Relaxed point defects in InAlS2 (C2/c)

Each is one defect in a periodic cell, named by the atoms that it adds and removes. Nearby atoms may have rearranged, and its site needn't be the most stable one. Unless it was free, the lattice is the bulk crystal's, which may come from another functional.

One S vacancy (Al16In16S31, charge +2), loosely relaxed in r2SCAN:
63
Lattice="0 -10.2511 0 -10.2726 0 -0.3724 2.0443 0 -15.3842" pbc="T T T"
S -3.616 -1.724 -14.457
S -6.077 -9.231 -14.445
In -0.782 -9.274 -14.298
S 1.47 -6.908 -14.253
S -0.926 -4.114 -14.271
In -5.656 -3.838 -14.184
In -3.985 -7.021 -13.806
In 1.249 -2.024 -13.666
Al -7.553 -8.078 -13.177
Al -4.895 -0.394 -13.151
Al 0.207 -5.571 -12.976
Al -2.355 -2.916 -13.004
S -8.727 -9.487 -11.876
S -6.28 -1.685 -11.927
S -6.218 -6.91 -11.761
S -3.739 -9.329 -11.743
S -1.221 -6.755 -11.701
S -3.661 -4.265 -11.742
S -1.093 -1.684 -11.598
S 1.317 -4.207 -11.537
Al -7.196 -5.132 -11.049
Al -0.206 -8.45 -10.806
Al -4.949 -2.864 -10.539
Al -2.509 -0.407 -10.407
In -6.066 -9.621 -9.796
In -1.56 -3.906 -9.663
In -8.602 -1.988 -9.4
S -6.402 -4.089 -9.302
S -1.301 -9.263 -9.09
In -3.264 -6.966 -9.124
S -3.796 -1.646 -9.059
S -4.571 -8.483 -6.667
S -6.982 -1.019 -6.687
S -1.82 -6.147 -6.505
S 0.575 -3.38 -6.48
In -6.744 -6.279 -6.062
In -4.872 -3.135 -6.072
In -1.665 -1.154 -5.905
In 0.366 -8.321 -5.677
Al -5.823 -9.841 -5.368
Al -8.43 -2.199 -5.418
Al -3.277 -7.314 -5.241
Al -0.687 -4.717 -5.177
S -9.723 -0.808 -4.19
S -7.162 -8.514 -4.123
S -4.584 -5.944 -4.004
S -7.127 -3.424 -4.044
S -4.603 -0.914 -4.022
S -1.983 -8.548 -3.871
S -2.034 -3.382 -3.943
S 0.501 -6.024 -3.782
Al -8.501 -4.724 -2.819
Al -3.364 -9.863 -2.67
Al -5.861 -7.291 -2.723
Al -0.721 -2.176 -2.542
In -7.46 -1.087 -2.122
In -2.186 -6.189 -1.943
In -9.326 -8.283 -1.821
In -4.281 -3.209 -1.826
S -7.332 -6.114 -1.473
S -9.739 -3.382 -1.495
S -4.606 -8.542 -1.326
S -2.21 -0.992 -1.306

One S vacancy (Al16In16S31, charge -2), relaxed in r2SCAN:
63
Lattice="0 -10.2511 0 -10.2726 0 -0.3724 2.0443 0 -15.3842" pbc="T T T"
S -3.509 -1.361 -14.424
S -0.9 -3.978 -14.332
S -6.454 -9.291 -14.202
S 1.683 -6.611 -14.17
In -1.41 -9.497 -13.868
In -6.421 -4.581 -13.933
In 1.577 -1.758 -13.691
In -3.474 -6.54 -13.433
Al -2.302 -2.733 -13.084
Al -4.94 -0.246 -13.055
Al 0.263 -5.335 -12.969
Al -7.778 -7.98 -12.857
S -8.705 -4.026 -12.015
S -6.218 -6.581 -11.875
S -3.605 -9.146 -11.816
S -1.069 -6.642 -11.767
S -3.594 -4.067 -11.841
S -6.258 -1.528 -11.802
S -0.993 -1.387 -11.83
Al 0.483 -7.967 -10.656
Al -7.546 -5.329 -10.543
Al -4.927 -2.794 -10.53
Al -2.361 -0.222 -10.452
In -7.316 -10.064 -9.728
In -4.667 -7.501 -9.511
In -1.938 -5 -9.469
S -8.986 -6.582 -9.389
In 0.475 -2.328 -9.411
S -0.927 -9.197 -9.306
S -6.251 -4.06 -9.221
S -3.672 -1.518 -9.171
In 0.315 -8.227 -6.76
In -4.791 -3.085 -6.708
S -6.855 -1.029 -6.65
S -4.403 -8.6 -6.565
S -1.717 -6.168 -6.419
S 0.715 -3.465 -6.384
In -6.728 -6.444 -6.071
In -1.448 -1.24 -5.92
Al -8.297 -2.24 -5.382
Al -5.688 -9.903 -5.278
Al -3.154 -7.38 -5.17
Al -0.528 -4.799 -5.074
S -9.621 -0.842 -4.195
S -7.089 -8.587 -4.102
S -9.59 -6.102 -4.106
S -4.489 -5.973 -3.998
S -6.988 -3.425 -3.982
S -4.46 -0.979 -3.954
S -1.939 -3.433 -3.942
S -1.841 -8.592 -3.809
Al -5.781 -7.341 -2.752
Al -8.394 -4.738 -2.814
Al -3.252 -9.877 -2.644
Al -0.64 -2.204 -2.565
In -7.457 -1.147 -2.062
In -4.2 -3.242 -1.97
In -2.184 -6.451 -1.844
In -9.274 -8.229 -1.554
S -7.205 -6.128 -1.468
S -9.646 -3.376 -1.505
S -4.51 -8.53 -1.34
S -2.081 -1.015 -1.298

One S vacancy (Al16In16S31, charge -1, atomic moments summing to 0.4 μB), relaxed in r2SCAN:
63
Lattice="0 -10.2511 0 -10.2726 0 -0.3724 2.0443 0 -15.3842" pbc="T T T"
S -1.028 -4.181 -14.292
S -3.548 -1.428 -14.301
S -6.469 -9.431 -14.109
S 1.745 -6.678 -14.115
In -8.12 -1.718 -13.95
In -6.377 -4.823 -13.942
In -1.506 -9.532 -13.846
In -3.203 -6.363 -13.638
Al -2.277 -2.792 -13.015
Al 0.315 -5.402 -12.939
Al -4.913 -0.261 -12.893
Al -7.754 -8.063 -12.785
S -8.629 -4.105 -11.985
S -0.923 -1.431 -11.825
S -3.574 -9.178 -11.679
S -6.172 -6.737 -11.748
S -1.03 -6.693 -11.715
S -3.532 -4.149 -11.747
S -6.199 -1.598 -11.631
Al 0.517 -8.018 -10.604
Al -7.495 -5.424 -10.497
Al -4.835 -2.897 -10.399
Al -2.308 -0.296 -10.411
In -7.714 -0.033 -9.692
In -4.096 -6.855 -9.519
In -1.444 -4.875 -9.471
In 0.518 -2.457 -9.545
S -0.827 -9.306 -9.251
S -9.037 -6.558 -9.338
S -6.133 -4.245 -9.139
S -3.499 -1.663 -9.08
S -4.534 -8.488 -6.704
S -6.929 -1.007 -6.726
In 0.237 -8.21 -6.637
S -1.801 -6.109 -6.48
S 0.61 -3.412 -6.441
In -4.803 -3.047 -6.437
In -6.881 -6.287 -6.091
In -1.522 -1.154 -5.94
Al -5.771 -9.829 -5.396
Al -8.378 -2.194 -5.444
Al -3.268 -7.331 -5.264
Al -0.626 -4.744 -5.116
S -7.165 -8.544 -4.175
S -9.643 -6.053 -4.18
S -9.669 -0.803 -4.211
S -7.05 -3.389 -4.071
S -4.533 -0.915 -4.078
S -4.55 -5.937 -4.027
S -2.01 -3.391 -3.953
S -1.93 -8.545 -3.915
Al -8.441 -4.694 -2.871
Al -5.854 -7.319 -2.812
Al -3.318 -9.845 -2.732
Al -0.69 -2.171 -2.585
In -7.483 -1.15 -2.105
In -9.379 -8.159 -1.913
In -2.387 -6.433 -1.9
In -4.214 -3.078 -1.853
S -7.282 -6.113 -1.536
S -9.674 -3.35 -1.546
S -4.587 -8.526 -1.409
S -2.163 -0.973 -1.354

One Al vacancy (Al15In16S32, charge -3), relaxed in r2SCAN:
63
Lattice="0 -10.2511 0 -10.2726 0 -0.3724 2.0443 0 -15.3842" pbc="T T T"
S -6.058 -9.347 -14.454
S -3.517 -1.644 -14.431
S 1.537 -6.939 -14.293
S -0.908 -4.107 -14.35
In -4.08 -7.052 -13.878
In -0.64 -9.108 -13.616
In -6.151 -4.289 -13.561
In 1.269 -1.945 -13.562
Al -7.413 -8.043 -13.189
Al -2.316 -2.913 -13.053
Al -4.843 -0.42 -13.094
Al 0.363 -5.464 -13.039
S -8.614 -4.09 -12.268
S -6.136 -6.706 -11.973
S -8.695 -9.297 -11.799
S -3.541 -9.324 -11.823
S -6.128 -1.697 -11.768
S -1.003 -6.686 -11.715
S -3.509 -4.263 -11.696
S -0.984 -1.699 -11.66
Al -4.792 -2.905 -10.42
Al -2.328 -0.358 -10.448
Al 0.215 -7.901 -10.269
In -3.78 -7.091 -9.869
In -1.132 -4.027 -9.785
In -6.766 -8.384 -9.724
In -8.324 -2.687 -9.682
S -1.317 -9.115 -9.139
S -8.931 -6.859 -9.058
S -6.076 -4.111 -9.068
S -3.449 -1.707 -9.076
In -4.85 -3.069 -6.816
In 0.127 -8.386 -6.71
S -7.028 -0.995 -6.67
S -4.524 -8.591 -6.62
S -1.885 -6.141 -6.485
S 0.536 -3.409 -6.416
In -6.91 -6.203 -6.023
In -1.864 -1.113 -5.799
Al -8.452 -2.211 -5.398
Al -5.815 -9.891 -5.331
Al -3.298 -7.36 -5.218
Al -0.699 -4.781 -5.135
S -9.683 -6.087 -4.205
S -7.196 -8.564 -4.137
S -9.751 -0.863 -4.126
S -4.615 -5.986 -3.988
S -7.143 -3.448 -4.036
S -4.601 -0.934 -3.953
S -2.065 -3.491 -3.88
S -2.007 -8.547 -3.791
Al -8.529 -4.742 -2.831
Al -5.906 -7.353 -2.744
Al -3.408 -9.851 -2.622
Al -0.77 -2.246 -2.53
In -9.483 -8.29 -2.158
In -7.605 -1.288 -1.981
In -2.515 -6.343 -1.842
In -4.34 -3.091 -1.747
S -7.368 -6.161 -1.512
S -9.763 -3.426 -1.478
S -4.645 -8.518 -1.294
S -2.24 -1.026 -1.314

One Al vacancy (Al15In16S32, charge -2, atomic moments summing to 0.6 μB), relaxed in r2SCAN:
63
Lattice="0 -10.2511 0 -10.2726 0 -0.3724 2.0443 0 -15.3842" pbc="T T T"
S -6.125 -9.296 -14.497
S -3.52 -1.517 -14.415
S 1.349 -6.957 -14.342
S -1.111 -4.139 -14.334
In -3.973 -7.139 -13.754
In -6.176 -4.182 -13.762
In -0.808 -8.986 -13.613
In 1.261 -1.673 -13.369
Al -7.533 -8.034 -13.246
Al 0.235 -5.437 -13.074
Al -4.93 -0.357 -13.095
Al -2.426 -2.863 -13.034
S -8.657 -4.073 -12.381
S -6.218 -6.587 -12.203
S -6.332 -1.638 -11.919
S -3.805 -9.263 -11.675
S -1.075 -6.636 -11.664
S -3.717 -4.194 -11.727
S 1.476 -9.314 -11.519
S -1.128 -1.714 -11.54
Al -5.097 -2.833 -10.528
Al -2.5 -0.29 -10.424
Al 0.2 -7.935 -10.34
In -1.772 -3.809 -9.688
In -6.167 -6.922 -9.561
In 1.243 -4.194 -9.38
S -8.945 -6.756 -9.175
In -3.04 -6.735 -9.248
S -6.423 -4.075 -9.193
S -1.342 -9.095 -9.111
S -3.672 -1.737 -9.11
In -5.065 -3.27 -6.732
S -6.909 -1.056 -6.695
S -4.405 -8.627 -6.622
In 0.28 -8.327 -6.474
S -1.765 -6.228 -6.458
S 0.639 -3.446 -6.47
In -6.593 -6.475 -6.086
In -1.759 -1.157 -5.778
Al -8.355 -2.246 -5.425
Al -5.69 -9.968 -5.343
Al -3.196 -7.428 -5.173
Al -0.577 -4.798 -5.146
S -7.088 -8.636 -4.171
S -9.597 -6.14 -4.244
S -9.682 -0.897 -4.19
S -7.046 -3.47 -4.058
S -4.544 -6.029 -4.025
S -1.985 -3.51 -3.96
S -4.436 -1.009 -4.02
S -1.876 -8.599 -3.79
Al -8.427 -4.802 -2.884
Al -5.814 -7.407 -2.762
Al -3.292 -9.914 -2.644
Al -0.691 -2.289 -2.578
In -9.339 -8.344 -2.03
In -7.532 -1.376 -1.965
In -2.409 -6.334 -1.822
In -4.281 -3.077 -1.601
S -7.277 -6.208 -1.535
S -9.687 -3.486 -1.544
S -4.54 -8.576 -1.338
S -2.132 -1.078 -1.319

One In vacancy (Al16In15S32, charge -1), relaxed in r2SCAN:
63
Lattice="0 -10.2511 0 -10.2726 0 -0.3724 2.0443 0 -15.3842" pbc="T T T"
S -6.178 -9.414 -14.447
S -3.561 -1.734 -14.401
S 1.555 -6.862 -14.208
S -0.825 -4.078 -14.231
In -5.819 -4.107 -13.803
In 1.291 -1.908 -13.699
In -0.866 -9.111 -13.602
Al -7.45 -8.079 -13.174
Al -4.838 -0.381 -13.121
Al -2.294 -2.911 -12.974
Al 0.321 -5.502 -12.909
S -8.742 -9.413 -11.863
S -8.733 -4.202 -11.905
S -3.557 -9.335 -11.794
S -6.137 -6.821 -11.829
S -6.168 -1.697 -11.834
S -1.055 -6.815 -11.695
S -3.584 -4.303 -11.747
S -0.996 -1.709 -11.564
Al -7.502 -5.544 -10.581
Al -4.869 -2.939 -10.485
Al -2.396 -0.387 -10.379
Al 0.222 -8.034 -10.283
In -6.519 -9.033 -9.862
In -3.406 -7.109 -9.828
In -8.377 -1.992 -9.729
In -1.397 -3.979 -9.631
S -8.748 -6.865 -9.244
S -6.33 -4.138 -9.242
S -1.269 -9.197 -9.053
S -3.6 -1.761 -9.053
S -4.623 -8.496 -6.692
S -6.998 -1.005 -6.709
S -1.87 -6.137 -6.543
S 0.521 -3.368 -6.514
In -4.96 -3.123 -6.249
In 0.179 -8.209 -6.076
In -6.801 -6.339 -6.101
In -1.662 -1.155 -5.939
Al -8.469 -2.193 -5.465
Al -5.839 -9.846 -5.362
Al -3.33 -7.321 -5.283
Al -0.712 -4.731 -5.2
S -9.756 -0.819 -4.219
S -7.209 -8.544 -4.136
S -7.168 -3.417 -4.087
S -4.615 -5.949 -4.025
S -2.081 -3.402 -3.998
S -4.612 -0.925 -4.03
S -2.02 -8.549 -3.912
S 0.51 -6.039 -3.854
Al -8.519 -4.755 -2.872
Al -5.899 -7.32 -2.76
Al -3.397 -9.847 -2.685
Al -0.773 -2.2 -2.609
In -7.607 -1.195 -2.089
In -2.431 -6.362 -1.905
In -9.342 -8.213 -1.724
In -4.272 -3.109 -1.731
S -9.764 -3.387 -1.57
S -7.34 -6.111 -1.497
S -4.605 -8.497 -1.35
S -2.224 -1.005 -1.35

One interstitial S atom (Al16In16S33, charge -2), loosely relaxed in r2SCAN:
65
Lattice="0 -10.2511 0 -10.2726 0 -0.3724 2.0443 0 -15.3842" pbc="T T T"
S -6.285 -8.998 -14.292
S -3.857 -1.471 -14.316
S -1.119 -3.91 -14.157
S -0.983 -9.025 -14.11
S 1.628 -6.264 -14
In -7.33 -2.911 -13.988
In -5.097 -5.135 -13.921
In -2.835 -7.318 -13.678
In 0.668 -0.71 -13.541
Al -7.603 -7.703 -13.014
Al -2.529 -2.651 -12.958
Al -5.051 -0.124 -13.005
Al 0.118 -5.14 -12.766
S -6.41 -1.321 -11.657
S -3.866 -9.039 -11.625
S -6.298 -6.528 -11.599
S -3.754 -3.982 -11.578
S -1.241 -6.384 -11.465
S -1.222 -1.46 -11.528
S 1.445 -9.092 -11.363
S 1.306 -3.859 -11.334
Al -7.726 -5.238 -10.426
Al -5.097 -2.628 -10.389
Al -2.579 -0.108 -10.34
Al 0.045 -7.757 -10.23
In -6.63 -8.925 -9.774
In -1.546 -3.688 -9.584
In -8.636 -1.71 -9.485
In -3.488 -6.806 -9.317
S -8.981 -6.588 -9.14
S -6.559 -3.807 -9.131
S -1.432 -8.947 -9.013
S -3.813 -1.427 -8.994
S -4.754 -8.401 -6.841
S -7.158 -1.019 -6.803
S -2.068 -6.058 -6.642
S 0.457 -3.341 -6.607
In -6.872 -6.143 -6.278
In -5.042 -3.148 -6.184
In 0.061 -8.206 -6.087
In -1.699 -1.013 -6.071
Al -6.011 -9.777 -5.574
Al -8.584 -2.187 -5.481
Al -3.498 -7.262 -5.355
Al -0.886 -4.624 -5.363
S -7.419 -8.427 -4.465
S -7.333 -3.481 -4.152
S -2.284 -3.32 -4.178
S -4.839 -0.899 -4.241
S -2.202 -8.592 -4.124
S -4.782 -5.903 -4.115
S 0.186 -6.023 -3.971
S 0.367 -0.797 -3.955
Al -6.117 -7.3 -2.985
Al -8.761 -4.768 -3.012
Al -3.561 -9.878 -2.897
Al -0.979 -2.122 -2.746
In -2.101 -5.443 -2.072
In -6.833 -0.835 -1.956
In -9.077 -8.83 -1.791
S -7.642 -6.224 -1.702
S -5.012 -8.695 -1.632
S -2.349 -0.881 -1.504
S 0.071 -3.576 -1.374
In -1.609 -8.077 -0.573

One interstitial S atom (Al16In16S33, charge -1, atomic moments summing to 0.6 μB), loosely relaxed in r2SCAN:
65
Lattice="0 -10.2511 0 -10.2726 0 -0.3724 2.0443 0 -15.3842" pbc="T T T"
S -3.851 -1.484 -14.384
S -6.283 -9.01 -14.342
S -0.941 -8.946 -14.191
S -1.122 -3.954 -14.205
S 1.673 -6.25 -13.999
In -7.328 -2.876 -13.98
In -5.119 -5.094 -13.924
In -2.841 -7.245 -13.714
In 0.693 -0.683 -13.623
Al -5.029 -0.13 -13.057
Al -7.573 -7.729 -13.022
Al -2.516 -2.665 -13.015
Al 0.108 -5.141 -12.778
S -3.833 -9.041 -11.693
S -6.387 -1.319 -11.695
S -6.281 -6.536 -11.619
S -3.741 -3.982 -11.619
S -1.207 -1.452 -11.61
S -1.23 -6.394 -11.469
S 1.455 -9.106 -11.388
S 1.326 -3.876 -11.361
Al -7.71 -5.252 -10.436
Al -5.08 -2.63 -10.421
Al -2.565 -0.122 -10.396
Al 0.062 -7.772 -10.244
In -6.601 -8.957 -9.794
In -1.538 -3.668 -9.614
In -8.624 -1.721 -9.518
In -3.498 -6.84 -9.378
S -6.543 -3.807 -9.153
S -8.962 -6.608 -9.147
S -1.422 -8.976 -9.041
S -3.797 -1.425 -9.034
S -4.783 -8.444 -6.78
S -7.179 -1.03 -6.751
S -2.08 -6.099 -6.63
S 0.402 -3.319 -6.578
In -6.841 -6.146 -6.256
In 0.023 -8.219 -6.217
In -5.078 -3.103 -6.204
In -1.773 -1.021 -5.998
Al -6.044 -9.799 -5.497
Al -0.904 -4.652 -5.363
Al -8.618 -2.198 -5.437
Al -3.503 -7.302 -5.319
S -7.45 -8.427 -4.397
S -2.203 -8.629 -4.086
S -4.753 -5.916 -4.064
S -7.351 -3.478 -4.105
S -2.311 -3.444 -4.057
S -4.917 -0.915 -4.098
S 0.189 -6.047 -3.965
S 0.314 -0.82 -3.916
Al -6.109 -7.298 -2.955
Al -8.759 -4.785 -2.996
Al -3.557 -9.889 -2.827
Al -1.007 -2.147 -2.69
In -1.931 -5.474 -2.199
In -6.856 -0.605 -1.89
In -9.153 -8.704 -1.808
S -7.664 -6.258 -1.671
S -5.012 -8.677 -1.578
S -2.351 -0.901 -1.444
S 0.024 -3.653 -1.344
In -1.552 -7.816 -0.467

One interstitial S atom (Al16In16S33, charge -3, atomic moments summing to 0.4 μB), relaxed in r2SCAN:
65
Lattice="0 -10.2511 0 -10.2726 0 -0.3724 2.0443 0 -15.3842" pbc="T T T"
S -6.186 -8.948 -14.263
S -3.797 -1.439 -14.276
S -0.901 -9.046 -14.192
S -1.089 -3.88 -14.177
S 1.664 -6.239 -14
In -5.021 -5.175 -13.98
In -7.267 -2.914 -14.021
In -2.774 -7.36 -13.78
In 0.703 -0.716 -13.678
Al -7.57 -7.688 -13.022
Al -5 -0.104 -12.969
Al -2.484 -2.64 -12.933
Al 0.131 -5.127 -12.78
S -6.391 -1.296 -11.664
S -3.807 -9.017 -11.617
S -6.256 -6.513 -11.619
S -3.733 -3.982 -11.595
S -1.22 -6.387 -11.5
S -1.168 -1.46 -11.514
S 1.46 -9.087 -11.405
S 1.341 -3.856 -11.367
Al -7.694 -5.23 -10.455
Al -5.08 -2.62 -10.411
Al 0.062 -7.753 -10.257
Al -2.539 -0.111 -10.341
In -6.687 -8.889 -9.764
In -1.566 -3.705 -9.572
In -8.639 -1.728 -9.453
In -3.479 -6.833 -9.312
S -8.952 -6.582 -9.182
S -6.54 -3.8 -9.156
S -1.395 -8.946 -9.023
S -3.791 -1.433 -9.014
S -4.758 -8.404 -6.852
S -7.199 -1.008 -6.822
S -2.121 -6.05 -6.639
S 0.453 -3.37 -6.628
In -6.839 -6.101 -6.252
In -5.023 -3.122 -6.098
In -1.686 -0.957 -6.072
In 0.099 -8.158 -5.934
Al -6.062 -9.751 -5.598
Al -8.607 -2.203 -5.499
Al -0.93 -4.613 -5.371
Al -3.51 -7.282 -5.34
S -7.477 -8.39 -4.518
S -2.31 -3.221 -4.288
S -4.897 -0.87 -4.27
S -7.379 -3.539 -4.19
S -2.242 -8.637 -4.109
S -4.811 -5.951 -4.08
S 0.359 -0.81 -3.958
S 0.074 -5.996 -3.936
Al -6.199 -7.342 -2.97
Al -8.813 -4.798 -3
Al -3.612 -9.903 -2.866
Al -1.018 -2.137 -2.765
In -2.425 -5.276 -1.812
In -6.804 -0.981 -1.833
S -7.694 -6.251 -1.688
In -9.063 -9.109 -1.616
S -5.103 -8.75 -1.627
S -2.413 -0.95 -1.512
S 0.084 -3.527 -1.373
In -1.495 -7.943 -0.643

One interstitial Al atom (Al17In16S32, charge +3), loosely relaxed in r2SCAN:
65
Lattice="0 -10.2511 0 -10.2726 0 -0.3724 2.0443 0 -15.3842" pbc="T T T"
In -6.627 -4.814 -14.921
S -5.917 -9.131 -14.419
S -3.639 -1.783 -14.345
S 1.836 -6.567 -14.166
S -0.751 -4.02 -14.248
In -3.722 -7.11 -13.835
In 1.254 -1.76 -13.688
In -0.795 -9.153 -13.532
Al -5.114 -3.225 -13.353
Al -7.307 -7.961 -13.089
Al -4.79 -0.228 -13.056
Al -2.145 -2.872 -12.949
Al 0.378 -5.36 -12.835
S -8.706 -9.304 -11.963
S -3.68 -4.215 -11.861
S -6.119 -1.727 -11.944
S -8.711 -4.068 -11.82
S -3.5 -9.27 -11.724
S -6.053 -6.76 -11.661
S -1.01 -6.727 -11.74
S -0.927 -1.61 -11.589
Al -7.461 -5.41 -10.528
Al -4.828 -2.856 -10.361
Al 0.267 -7.942 -10.331
Al -2.313 -0.343 -10.329
In -6.652 -8.883 -9.67
In -0.882 -4.066 -9.459
In -8.316 -1.788 -9.28
In -3.306 -7.084 -9.186
S -8.756 -6.758 -9.244
S -6.311 -4.015 -9.154
S -1.158 -9.139 -9.043
S -3.536 -1.684 -9.019
S -4.601 -8.524 -6.661
S -7.027 -1.024 -6.678
S -1.906 -6.169 -6.51
S 0.484 -3.353 -6.51
In 0.149 -8.329 -6.253
In -4.891 -3.185 -6.274
In -6.892 -6.272 -6.097
In -1.763 -1.112 -5.865
Al -5.849 -9.86 -5.357
Al -8.485 -2.217 -5.43
Al -3.354 -7.345 -5.217
Al -0.72 -4.757 -5.202
S -9.706 -6.112 -4.323
S -7.229 -8.592 -4.081
S -7.133 -3.465 -4.137
S -9.764 -0.883 -4.122
S -4.637 -0.941 -4
S -4.649 -6.005 -3.931
S -2.081 -3.475 -3.934
S -2.05 -8.59 -3.845
Al -8.523 -4.774 -2.99
Al -5.907 -7.411 -2.688
Al -3.41 -9.907 -2.61
Al -0.834 -2.226 -2.541
In -9.761 -8.469 -2.386
In -7.316 -1.046 -2.179
In -4.351 -3.266 -1.993
In -2.483 -6.364 -1.85
S -9.765 -3.524 -1.558
S -7.42 -6.096 -1.525
S -4.664 -8.595 -1.262
S -2.256 -1.063 -1.267

One interstitial In atom (Al16In17S32, charge +3), loosely relaxed in r2SCAN:
65
Lattice="0 -10.2511 0 -10.2726 0 -0.3724 2.0443 0 -15.3842" pbc="T T T"
In -1.727 -10.183 -14.976
S -5.926 -9.178 -14.385
S -3.466 -1.62 -14.333
S -0.796 -4.052 -14.188
S 1.536 -6.878 -14.123
In -3.908 -6.941 -13.783
In -6.015 -4.13 -13.671
In 1.377 -2.011 -13.576
In -0.217 -8.604 -13.287
Al -7.331 -8.024 -13.082
Al -4.824 -0.288 -12.984
Al -2.21 -2.916 -12.869
Al 0.341 -5.402 -12.818
S -8.647 -4.17 -11.86
S -6.184 -1.663 -11.88
S -6.083 -6.77 -11.722
S -3.599 -4.245 -11.728
S 1.501 -9.383 -11.554
S -3.59 -9.249 -11.639
S -1.003 -6.807 -11.626
S -0.954 -1.661 -11.492
Al -7.467 -5.503 -10.462
Al -4.888 -2.868 -10.481
Al -2.349 -0.327 -10.322
Al 0.301 -8.016 -10.142
In -6.162 -9.211 -9.618
In -1.49 -3.818 -9.448
In -8.469 -1.969 -9.437
In -3.234 -6.982 -9.194
S -6.321 -4.041 -9.184
S -8.677 -6.851 -9.15
S -1.205 -9.184 -8.954
S -3.632 -1.68 -9.036
S -4.733 -8.501 -6.736
S -7.091 -1.086 -6.725
S -1.944 -6.159 -6.558
S 0.492 -3.443 -6.515
In -5.026 -3.248 -6.475
In 0.213 -8.351 -6.113
In -6.941 -6.276 -6.105
In -1.813 -1.184 -5.967
Al -5.913 -9.919 -5.419
Al -8.543 -2.26 -5.442
Al -3.399 -7.356 -5.318
Al -0.761 -4.778 -5.218
S -7.287 -8.646 -4.157
S -4.61 -1.013 -4.176
S -2.03 -8.597 -4.041
S -4.679 -6.06 -3.967
S -7.241 -3.492 -4.049
S 0.448 -6.11 -3.853
S -2.159 -3.532 -3.934
S 0.427 -0.931 -3.782
Al -3.396 -9.915 -2.896
Al -6.05 -7.39 -2.776
Al -8.604 -4.825 -2.834
Al -0.824 -2.362 -2.56
In -4.734 -3.433 -2.305
In -9.529 -8.401 -2.136
In -2.172 -6.189 -2.022
In -7.761 -1.291 -2.046
S -4.628 -8.651 -1.456
S -7.453 -6.227 -1.484
S -9.864 -3.52 -1.483
S -2.256 -0.937 -1.409

One interstitial In atom (Al16In17S32, charge +1), relaxed in r2SCAN:
65
Lattice="0 -10.2511 0 -10.2726 0 -0.3724 2.0443 0 -15.3842" pbc="T T T"
S -6.161 -9.351 -14.562
S -3.734 -1.804 -14.522
S 1.319 -7.004 -14.343
S -1.062 -4.214 -14.337
In -5.991 -4.181 -13.99
In -0.743 -9.262 -13.856
In -4.03 -7.221 -13.918
In 1.115 -2.08 -13.763
Al -7.607 -8.142 -13.307
Al -5.003 -0.493 -13.219
Al -2.493 -3.002 -13.086
Al 0.095 -5.632 -13.028
S -6.357 -6.852 -11.966
S -6.369 -1.833 -12.007
S -1.237 -7.024 -11.841
S -3.726 -4.393 -11.804
S 1.422 -9.546 -11.667
S -3.997 -9.402 -11.705
S 1.281 -4.278 -11.689
S -1.24 -1.719 -11.7
Al -7.746 -5.587 -10.737
Al -5.071 -3.046 -10.604
Al -2.621 -0.418 -10.469
Al 0.121 -8.183 -10.439
In -6.633 -9.81 -10.097
In -1.516 -3.802 -9.705
In -8.695 -2.206 -9.56
In -2.923 -6.767 -9.549
S -9.038 -6.859 -9.399
S -6.58 -4.185 -9.356
S -1.408 -9.26 -9.161
S -3.812 -1.837 -9.169
In -5.847 -7.264 -8.421
S -6.851 -1.001 -6.701
S -4.254 -8.731 -6.617
S -1.74 -6.148 -6.523
S 0.693 -3.375 -6.512
In 0.211 -8.324 -6.407
In -4.649 -2.954 -6.286
In -1.467 -1.164 -5.897
In -6.98 -5.959 -5.794
Al -8.303 -2.185 -5.455
Al -5.716 -9.853 -5.334
Al -3.175 -7.332 -5.231
Al -0.563 -4.73 -5.214
S -9.507 -6.026 -4.301
S -7.081 -8.488 -4.179
S -9.618 -0.814 -4.243
S -4.529 -5.939 -4.084
S -7.008 -3.488 -4.133
S -1.914 -3.412 -3.993
S -4.534 -0.921 -3.952
S -1.855 -8.521 -3.849
Al -5.773 -7.296 -2.768
Al -8.398 -4.707 -2.825
Al -3.25 -9.835 -2.669
Al -0.621 -2.181 -2.597
In -9.379 -8.321 -2.171
In -7.329 -1.083 -2.03
In -2.327 -6.274 -1.855
In -4.168 -3.19 -1.848
S -7.228 -6.108 -1.517
S -9.633 -3.362 -1.537
S -4.485 -8.47 -1.353
S -2.083 -0.996 -1.353

One interstitial In atom (Al16In17S32, charge +2, atomic moments summing to 0.7 μB), relaxed in r2SCAN:
65
Lattice="0 -10.2511 0 -10.2726 0 -0.3724 2.0443 0 -15.3842" pbc="T T T"
S -6.131 -9.335 -14.539
S -3.694 -1.764 -14.479
S 1.335 -6.991 -14.345
S -0.999 -4.15 -14.328
In -4.046 -7.155 -14.099
In -5.969 -4.053 -13.955
In -0.767 -9.202 -13.824
In 1.099 -1.994 -13.822
Al -7.596 -8.124 -13.311
Al -4.963 -0.457 -13.182
Al -2.445 -2.973 -13.053
Al 0.158 -5.576 -13.022
S -6.297 -6.886 -11.952
S -6.327 -1.709 -11.883
S -1.178 -6.958 -11.817
S -3.724 -4.359 -11.807
S -3.866 -9.364 -11.707
S 1.419 -4.245 -11.726
S -1.164 -1.727 -11.664
S 1.499 -9.498 -11.569
Al -7.676 -5.574 -10.739
Al -5.017 -2.996 -10.557
Al 0.167 -8.106 -10.392
Al -2.533 -0.428 -10.439
In -6.439 -9.358 -10.259
In -3.157 -7.042 -9.748
In -1.583 -3.919 -9.695
In -8.688 -2.201 -9.716
S -8.965 -6.791 -9.356
S -6.49 -4.225 -9.345
S -1.376 -9.21 -9.147
S -3.724 -1.823 -9.131
In -5.989 -7.16 -8.177
S -4.306 -8.75 -6.653
S -6.874 -1.036 -6.744
S -1.784 -6.185 -6.553
S 0.615 -3.381 -6.554
In 0.074 -8.441 -6.338
In -4.601 -2.914 -6.285
In -1.472 -1.263 -5.911
In -7.025 -6.022 -5.642
Al -8.332 -2.228 -5.509
Al -5.758 -9.895 -5.365
Al -3.22 -7.354 -5.259
Al -0.597 -4.771 -5.253
S -9.51 -6.072 -4.348
S -7.109 -8.501 -4.207
S -7.041 -3.59 -4.217
S -9.615 -0.871 -4.234
S -4.601 -5.973 -4.117
S -1.937 -3.48 -3.981
S -4.6 -0.935 -3.937
S -1.909 -8.525 -3.842
Al -5.796 -7.344 -2.767
Al -8.435 -4.742 -2.844
Al -3.282 -9.873 -2.672
Al -0.641 -2.232 -2.612
In -9.411 -8.346 -2.153
In -7.396 -1.166 -1.993
In -2.392 -6.301 -1.836
In -4.187 -3.202 -1.818
S -7.266 -6.152 -1.536
S -9.651 -3.406 -1.538
S -2.111 -1.046 -1.365
S -4.508 -8.499 -1.338
